Relaxed structures: amorphous Ge55Ta45 oxide

A learned potential made each cell by melting and quenching, and DFT then relaxed it at 0 K.

A cell of the glass, with its volume free (Ge17O69Ta14), relaxed in r2SCAN+rVV10:
100
Lattice="11.2147 0 0 0 11.2147 0 0 0 11.2147" pbc="T T T"
Ge 4.998 4.707 0.027
Ta 5.824 7.996 0.121
O 1.988 8.189 0.136
O 6.747 1.309 0.342
Ta 0.153 2.323 0.337
O 2.089 2.279 0.481
O 9.566 6.678 0.478
O 5.743 6.176 0.586
O 10.465 3.912 0.694
O 2.032 10.472 0.753
Ge 10.852 5.599 0.981
O 4.459 8.785 1.078
O 4.262 0.733 1.328
O 7.219 8.532 1.304
O 4.678 3.676 1.388
O 8.829 10.816 1.492
Ge 2.771 8.979 1.663
Ge 5.916 1.001 1.884
O 0.07 1.788 2.176
Ge 7.737 9.82 2.411
O 2.346 7.476 2.564
O 10.998 5.656 2.682
O 6.272 10.714 2.685
O 6.225 2.268 2.992
O 3.035 10.107 2.993
Ta 5.077 3.864 3.231
O 4.034 5.468 3.438
O 10.896 8.067 3.481
O 11.087 10.627 3.469
O 6.688 4.801 3.643
Ge 0.147 1.083 3.774
Ge 2.947 6.704 4.016
O 8.478 9.653 3.971
O 3.934 2.77 4.24
Ta 10.76 6.443 4.411
Ge 10.197 9.417 4.424
O 4.339 8.106 4.51
O 1.426 5.712 4.584
Ge 3.326 9.643 4.621
O 1.583 1.471 4.671
O 9.228 5.382 4.659
O 10.02 1.613 4.844
O 6.789 7.322 5.146
O 1.853 8.829 5.156
Ta 7.446 4.962 5.397
O 9.514 7.826 5.399
O 3.807 11.118 5.367
O 7.79 3.118 5.567
Ta 3.202 1.749 5.716
O 3.323 6.429 5.865
Ge 5.127 6.966 5.883
O 5.637 5.242 6.032
O 10.857 9.841 6.06
Ta 8.955 1.854 6.357
O 2.676 3.616 6.377
Ge 8.064 7.654 6.353
O 7.634 0.553 6.472
O 0.495 6.999 6.463
O 4.97 1.935 6.582
Ta 1.878 5.235 6.577
O 0.096 4.412 6.858
Ta 1.013 8.769 6.912
O 8.108 6.008 6.976
Ge 6.081 0.865 7.332
O 2.285 1.197 7.392
O 5.192 7.8 7.413
O 7.667 9.028 7.35
O 2.883 9.134 7.375
O 10.649 1.643 7.618
O 5.289 10.598 7.713
O 8.797 3.153 7.818
Ge 0.86 0.819 8.247
O 2.21 5.736 8.349
O 0.616 10.257 8.314
Ta 10.451 3.796 8.389
Ta 4.389 9.161 8.506
O 6.843 1.548 8.751
O 1.283 8.05 9.023
O 9.558 8.12 9.001
Ge 7.866 8.926 9.094
O 9.782 5.269 9.321
O 0.397 3.08 9.655
O 6.076 9.233 9.798
O 3.207 10.301 9.767
O 8.342 10.488 9.756
O 4.095 7.634 9.879
O 1.171 0.64 10.037
O 4.326 1.626 9.961
Ge 9.158 6.743 9.996
O 7.442 7.284 9.972
Ta 2.373 6.609 10.068
Ge 6.017 2.082 10.162
O 6.096 3.84 10.2
Ta 1.261 9.67 10.201
O 3.46 5.151 10.62
O 9.922 1.284 10.894
O 10.77 9.76 10.97
Ta 3.082 0.784 11.118
O 0.948 5.846 11.069
Ge 9.397 10.852 11.08

A cell of the glass, with its volume free (Ge17O69Ta14), relaxed in r2SCAN+rVV10:
100
Lattice="11.0422 0 0 0 11.0422 0 0 0 11.0422" pbc="T T T"
O 7.802 9.436 -0.001
O 8.574 1.703 0.234
O 4.25 1.658 0.501
O 0.447 3.378 0.483
O 1.335 0.665 0.555
Ta 6.339 8.753 1.025
Ta 9.391 9.81 1.014
O 10.218 8.076 1.069
O 3.148 6.561 1.248
O 7.403 6.917 1.176
O 7.187 3.715 1.655
O 5.892 10.598 1.724
Ge 4.5 0.699 1.903
Ge 8.348 2.287 1.877
Ge 1.512 0.306 2.225
O 8.899 0.309 2.176
Ge 0.351 3.19 2.224
O 4.687 4.654 2.295
O 3.153 10.757 2.439
O 7.837 9.098 2.542
Ge 4.256 6.362 2.583
O 5.517 7.65 2.6
O 0.268 10.082 2.572
O 9.71 3.026 2.655
O 1.264 1.886 2.971
O 4.784 2.009 3.033
O 0.618 4.629 3.228
O 9.366 6.423 3.17
O 7.303 1.808 3.298
Ta 5.861 3.57 3.251
Ta 7.573 6.997 3.269
Ta 7.438 10.847 3.517
O 6.789 5.406 3.664
O 1.53 7.671 3.78
Ge 10.274 5.293 4.149
Ge 0.632 9.114 4.07
O 3.627 6.195 4.173
O 5.739 10.586 4.295
O 7.579 8.039 4.822
O 1.76 10.249 4.77
O 5.317 3.847 5.04
O 10.317 8.65 5.014
O 8.429 10.52 4.988
O 9.009 4.492 5.059
Ta 2.033 6.352 5.192
O 0.162 6.055 5.416
O 4.973 8.307 5.678
Ge 8.808 8.827 5.903
Ge 5.191 10.015 5.861
O 0 0.542 6.12
O 2.476 4.696 6.116
O 3.837 10.973 6.301
Ta 1.945 0.169 6.429
O 11.002 3.473 6.423
O 8.768 2.08 6.583
O 2.548 7.426 6.609
O 2.271 2.012 6.697
O 6.031 2.137 6.779
Ta 9.196 3.889 6.854
Ta 5.54 4.028 6.926
O 8.582 7.33 6.881
Ge 1.566 3.554 7.056
O 5.002 5.895 7.123
Ge 4.29 7.464 7.067
O 6.42 10.373 7.073
O 7.356 4.403 7.293
O 9.145 9.855 7.334
Ta 9.715 0.586 7.396
Ge 6.241 0.855 7.91
O 1.643 10.225 7.948
O 9.906 5.328 8.235
O 4.306 3.486 8.28
O 4.39 8.694 8.286
Ge 8.991 6.837 8.463
O 7.85 0.981 8.742
O 1.204 3.948 8.733
O 10.857 0.74 8.835
O 9.577 3.044 8.947
O 5.138 1.065 9.208
O 9.991 7.98 9.301
O 2.278 1.497 9.394
O 7.598 6.429 9.474
O 3.164 6.827 9.595
Ta 3.822 2.364 9.823
Ge 8.136 2.422 9.762
Ge 3.485 8.596 9.817
O 6.863 3.593 9.945
Ta 1.28 10.843 9.882
Ta 10.86 4.341 9.998
O 3.173 10.282 10.147
O 1.413 8.769 10.323
O 0.521 6.011 10.556
Ge 0.061 7.69 10.618
O 3.199 4.026 10.68
Ge 3.668 5.677 10.819
O 10.485 10.357 10.754
O 9.148 4.746 10.922
Ta 7.29 5.288 10.948
O 5.423 5.623 10.904
O 4.937 8.492 10.956

A cell of the glass, with its volume free (Ge17O69Ta14), relaxed in r2SCAN+rVV10:
100
Lattice="11.0221 0 0 0 11.0221 0 0 0 11.0221" pbc="T T T"
Ta 1.925 9.673 0.049
O 9.263 2.378 0.151
O 5.048 4.228 0.189
Ta 8.29 4.408 0.273
O 2.544 7.934 0.292
O 3.338 1.796 0.371
O 0.102 8.809 0.372
Ta 7.505 0.992 0.492
O 7.341 8.959 0.454
O 5.697 0.43 0.558
O 4.992 7.008 0.603
O 2.313 5.199 0.696
O 7.099 2.785 1.034
O 2.991 10.369 1.441
Ge 4.204 0.7 1.464
Ta 3.365 6.661 1.496
O 9.407 4.912 1.737
O 9.221 8.395 1.656
Ta 5.43 3.946 2.024
O 7.03 4.964 2.042
O 7.92 10.945 2.02
Ge 10.893 8.11 2.22
O 4.709 2.191 2.399
O 1.196 6.835 2.381
O 5.592 9.173 2.429
O 4.139 5.139 2.572
Ta 7.42 9.107 2.642
O 7.421 7.216 2.945
Ge 8.418 5.789 3.01
O 3.548 7.721 2.999
O 0.246 9.525 3.087
O 4.518 0.118 3.285
O 10.033 6.7 3.451
O 1.065 4.151 3.649
Ge 4.166 9.284 3.586
Ge 0.561 5.827 3.735
O 1.24 1.239 3.943
O 6.106 3.31 3.905
O 2.617 9.785 4.261
Ta 5.185 1.551 4.419
O 7.902 9.401 4.414
O 8.273 4.979 4.602
O 6.992 0.861 4.706
Ta 0.938 10.421 4.732
O 3.535 2.556 4.784
Ta 1.658 2.79 4.877
O 5.088 8.955 5.041
O 9.995 0.048 5.063
Ge 6.746 4.348 5.188
O 5.387 5.444 5.309
O 0.844 6.251 5.373
Ta 8.307 10.816 5.685
O 0.456 8.853 5.803
O 4.748 0.633 6.019
O 0.053 2.523 5.956
O 1.621 0.139 6.373
O 2.183 4.112 6.412
O 6.619 3.257 6.51
Ge 5.037 9.974 6.45
Ge 4.934 6.326 6.734
O 3.254 6.739 6.699
O 6.176 7.516 6.804
O 8.357 1.174 7.039
Ta 1.651 5.747 7.03
O 9.09 9.233 7.03
O 6.742 9.944 7.064
Ge 10.788 8.696 7.375
O 3.686 9.556 7.441
Ge 10.437 2.834 7.507
O 8.282 6.399 7.738
O 8.878 3.611 7.833
O 0.045 4.529 7.758
O 10.895 6.941 7.794
Ta 7.548 8.201 7.925
Ge 2.296 10.588 7.925
Ta 7.326 2.339 8.131
O 5.059 5.411 8.252
O 2.399 1.288 8.429
Ge 9.685 5.56 8.372
O 5.375 2.293 8.472
O 0.821 9.569 8.512
O 10.544 1.485 8.619
O 1.921 5.836 8.987
Ta 5.103 3.912 9.343
O 6.237 8.095 9.283
O 8.991 8.383 9.422
O 3.188 3.528 9.484
O 7.46 1.088 9.577
O 7.103 3.8 9.568
O 2.949 10.204 9.695
O 9.679 5.019 10.048
Ge 2.255 1.849 10.056
Ge 1.89 4.599 10.18
O 0.924 3.092 10.316
Ge 10.393 1.309 10.363
O 0.94 0.589 10.801
O 9.31 10.894 10.836
O 7.497 6.102 10.859
Ge 6.481 7.519 10.905
Ge 9.271 9.094 10.985

A cell of the glass, with its volume free (Ge17O69Ta14), relaxed in r2SCAN+rVV10:
100
Lattice="11.166 0 0 0 11.166 0 0 0 11.166" pbc="T T T"
Ge 1.124 6.184 0
O 4.588 4.917 0.11
O 4.165 2.132 0.189
Ge 7.937 2.414 0.185
O 6.105 7.503 0.164
O 1.35 8.138 0.171
Ge 7.879 7.635 0.253
O 10.747 9.986 0.298
O 9.602 2.961 0.463
O 6.735 3.56 0.529
Ta 3.02 9.158 0.717
O 3.619 7.323 0.834
Ta 4.921 3.494 1.318
O 8.203 1.214 1.547
O 4.647 9.815 1.481
O 1.426 5.759 1.638
O 8.783 6.64 1.557
O 7.67 8.88 1.592
Ge 0.095 10.219 1.934
O 0.338 3.33 2.232
O 3.219 3.575 2.215
Ge 6.096 9.204 2.249
O 10.829 0.698 2.26
O 1.8 9.747 2.303
O 5.64 2.086 2.544
Ge 1.73 4.328 2.603
Ta 9.983 2.332 2.679
O 5.548 4.961 2.726
Ge 6.936 1 2.788
O 8.732 3.879 2.781
Ta 9.05 5.675 3.077
O 5.48 7.874 3.281
O 6.526 10.573 3.298
O 10.771 9.366 3.4
O 10.692 5.829 3.819
O 8.235 1.519 3.952
Ta 5.812 6.186 4.005
O 1.866 4.739 4.288
O 7.667 6.25 4.256
Ta 1.276 9.195 4.415
O 10.484 2.451 4.486
O 1.718 7.446 4.493
O 3.008 9.978 4.555
O 6.495 3.231 5.175
Ta 0.868 5.862 5.473
Ge 7.642 1.972 5.556
O 5.589 9.354 5.598
O 5.11 5.559 5.654
O 1.615 1.971 6.001
O 10.684 7.215 5.951
Ge 3.965 9.896 6.02
O 7.014 0.458 6.064
O 0.725 9.728 6.126
Ta 11.041 2.51 6.344
O 3.873 3.075 6.272
Ge 5.334 3.919 6.339
O 11.05 4.481 6.295
O 4.117 0.379 6.566
O 8.302 8.447 6.579
O 8.762 2.826 6.662
O 10.416 0.725 6.763
Ta 7.03 9.824 6.759
O 8.278 5.691 6.858
O 2.094 6.188 6.952
Ge 9.336 7.084 7
Ge 3.012 1.666 7.067
O 3.392 8.66 7.119
Ge 0.364 10.763 7.531
Ge 8.062 4.166 7.676
O 6.335 3.91 7.82
O 8.101 10.741 8.141
O 1.836 0.305 8.151
O 5.919 9.316 8.155
O 0.113 2.779 8.261
Ta 2.801 7.284 8.322
O 10.08 6.956 8.611
O 3.098 2.418 8.653
O 10.467 9.954 8.731
O 1.287 8.377 8.828
O 4.502 6.644 9.01
O 9.049 4.086 9.116
O 4.558 0.32 9.372
Ge 5.324 9.971 9.681
O 2.193 6.097 9.82
Ge 9.659 5.668 9.883
Ta 8.571 10.835 9.862
O 10.042 0.984 9.969
O 7.585 1.401 10.012
Ta 10.933 2.66 10.087
Ta 11.005 8.62 10.078
O 3.976 8.919 10.097
Ta 3.07 1.24 10.151
O 8.061 6.196 10.315
O 8.892 8.794 10.334
O 11.138 4.7 10.405
O 6.804 10.221 10.569
O 1.368 2.148 10.787
Ge 4.698 6.586 10.786
O 10.599 6.901 10.971
O 2.441 10.78 11.017

A cell of the glass, with its volume free (Ge17O69Ta14), relaxed in r2SCAN+rVV10:
100
Lattice="11.3382 0 0 0 11.3382 0 0 0 11.3382" pbc="T T T"
O 10.836 0.675 0.136
O 3.08 5.065 0.217
O 1.45 10.077 0.232
O 8.686 10.362 0.269
O 3.789 8.364 0.354
O 9.218 6.621 0.609
Ge 3.222 10.054 0.66
Ge 7.116 10.833 0.812
O 0.802 2.662 0.911
Ta 5.448 7.736 1.024
O 4.67 2.913 1.069
Ta 7.937 5.217 1.062
Ge 10.826 6.849 1.18
O 2.617 0.533 1.332
O 6.439 9.287 1.321
O 7.158 3.485 1.363
O 0.411 5.324 1.423
Ta 10.534 3.352 1.782
O 6.665 6.344 1.838
Ta 2.345 5.63 1.872
O 1.861 7.511 1.99
O 7.052 0.618 2.161
O 4.107 10.127 2.204
O 9.583 1.827 2.308
O 9.279 4.702 2.335
O 4.183 6.442 2.346
Ta 5.855 2.787 2.615
O 2.658 3.967 2.702
O 10.781 7.726 2.741
Ge 8.327 1.155 3.313
O 4.566 1.51 3.307
O 1.689 10.08 3.341
Ta 3.248 0.131 3.366
O 0.073 3.507 3.439
O 5.624 4.394 3.513
Ta 1.54 8.304 3.719
O 1.814 1.31 3.83
Ge 1.681 3.013 3.846
Ge 5.07 6.022 3.855
O 7.263 2.354 3.972
O 1.689 6.056 4.042
O 8.993 11.157 4.182
O 5.785 7.562 4.258
Ge 10.081 7.521 4.396
O 3.193 8.193 4.592
O 8.604 8.389 4.56
O 9.808 5.881 4.842
O 3.925 10.652 4.933
O 0.171 8.243 5.104
O 6.503 10.021 5.192
Ge 8.229 9.958 5.229
O 4.157 5.61 5.295
Ta 4.869 8.999 5.278
O 2.187 3.574 5.387
Ta 2.329 5.469 5.704
O 10.167 2.995 5.816
Ta 9.76 4.618 6.283
O 7.837 4.281 6.356
O 7.995 1.29 6.595
O 0.419 5.075 6.717
O 5.416 2.894 6.767
O 8.956 10.133 6.814
O 2.258 6.904 6.943
Ge 7.175 2.804 6.973
O 4.772 8.555 7.037
O 11.034 0.661 7.05
Ge 9.321 0.411 7.402
O 2.527 1.606 7.413
O 2.81 4.245 7.709
O 6.939 6.963 7.996
Ge 0.932 1.362 8.07
Ta 4.05 2.633 8.051
Ge 1.104 4.43 8.231
O 9.689 4.825 8.311
O 4.915 1.011 8.576
O 0.32 2.941 8.697
O 7.536 2.867 8.738
Ge 2.378 6.983 8.685
Ta 5.631 7.824 8.744
O 4.054 6.739 9.026
O 9.116 0.631 9.147
O 1.863 8.594 9.125
O 6.068 9.691 9.141
O 1.266 5.756 9.359
O 1.138 0.407 9.503
O 4.715 3.627 9.553
Ta 8.714 3.994 9.64
O 10.587 9.656 9.712
Ge 5.255 11.109 9.721
O 2.637 2.367 10.357
Ge 0.72 8.997 10.364
O 7.548 5.148 10.466
O 3.724 10.8 10.482
Ge 9.825 11.039 10.463
O 6.03 7.349 10.702
O 6.281 0.455 10.971
Ge 3.799 3.515 11.052
O 9.646 3.603 11.236
O 0.321 7.528 11.174
Ta 1.393 1.112 11.318

A cell of the glass, with its volume free (Ge17O69Ta14), relaxed in r2SCAN+rVV10:
100
Lattice="11.3208 0 0 0 11.3208 0 0 0 11.3208" pbc="T T T"
O 10.087 0.294 0.037
O 7.923 1.828 0.34
Ta 2.85 9.134 0.26
O 4.821 2.011 0.398
Ge 4.327 3.685 0.439
O 4.377 7.667 0.39
O 1.111 10.12 0.52
Ge 11.242 8.083 0.581
Ta 8.253 11.298 0.633
Ge 8.494 3.39 0.747
O 10.545 6.483 0.819
O 6.738 7.099 0.853
O 6.333 11.046 0.898
O 1.627 7.841 0.999
Ta 4.644 0.416 1.435
O 10.115 9.05 1.537
O 7.168 4.101 1.658
O 4.126 9.726 1.676
O 9.894 3.576 1.819
O 2.785 0.637 1.975
O 3.842 3.932 2.119
O 1.123 5.234 2.093
Ge 7.175 5.81 2.066
Ta 5.156 7.929 2.234
Ta 10.464 5.303 2.287
O 8.7 10.99 2.42
O 8.739 6.08 2.764
Ta 2.217 4.087 3.023
O 5.753 6.225 2.994
O 5.254 1.004 3.115
O 1.188 2.538 3.116
O 0.129 11.236 3.052
Ge 1.591 0.831 3.21
O 6.343 8.99 3.207
Ta 10.133 9.874 3.236
O 3.731 7.781 3.451
O 11.228 8.369 3.788
O 10.898 5.143 4.12
O 8.803 9.206 4.45
O 2.383 0.743 4.736
O 2.673 4.623 4.696
O 4.909 3.161 4.81
Ge 7.112 9.414 4.76
Ta 5.784 1.389 4.964
O 6.825 11.109 4.977
O 2.09 9.402 5.256
Ta 3.438 7.856 5.362
O 4.531 6.278 5.521
O 1.771 7.038 5.646
O 8.566 4.834 5.679
Ge 10.238 5.351 5.718
Ta 0.332 8.395 5.651
O 10.992 10.267 5.711
O 4.41 9.627 5.75
Ge 3.11 10.91 5.829
O 7.247 2.292 5.852
Ta 4.255 4.49 5.968
O 4.492 0.81 6.133
O 10.319 7.052 6.066
O 6.564 8.481 6.14
O 0.059 4.428 6.645
Ge 7.524 3.814 6.663
O 11.283 1.533 6.913
O 5.913 4.453 6.953
O 2.941 4.255 7.325
O 2.145 11.026 7.325
O 3.751 7.947 7.388
Ta 0.032 11.201 7.398
O 0.242 8.663 7.653
Ta 5.525 9.257 7.656
Ge 1.287 4.645 7.834
O 6.991 10.406 8.011
O 8.346 3.717 8.209
O 8.844 8.342 8.365
O 4.369 10.541 8.384
O 9.72 11.056 8.392
O 1.449 6.311 8.456
O 10.111 5.985 8.73
Ge 10.463 7.732 8.694
Ge 2.948 7.166 8.754
Ge 8.454 9.969 8.857
Ge 2.918 11.308 9.047
O 3.074 1.741 9.093
O 0.798 3.568 9.111
O 5.766 8.187 9.193
Ge 8.703 5.069 9.261
O 1.005 11.208 9.332
O 4.142 6.106 9.422
O 7.27 6.019 9.551
O 2.63 8.537 9.783
Ge 1.959 2.687 10.065
O 10.937 8.439 10.226
Ta 5.704 6.635 10.412
O 8.107 9.999 10.564
O 9.134 4.332 10.769
O 3.39 10.876 10.788
O 2.841 3.94 10.891
Ge 0.437 0.181 11.009
O 1.1 1.784 11.304
O 5.442 4.895 11.253
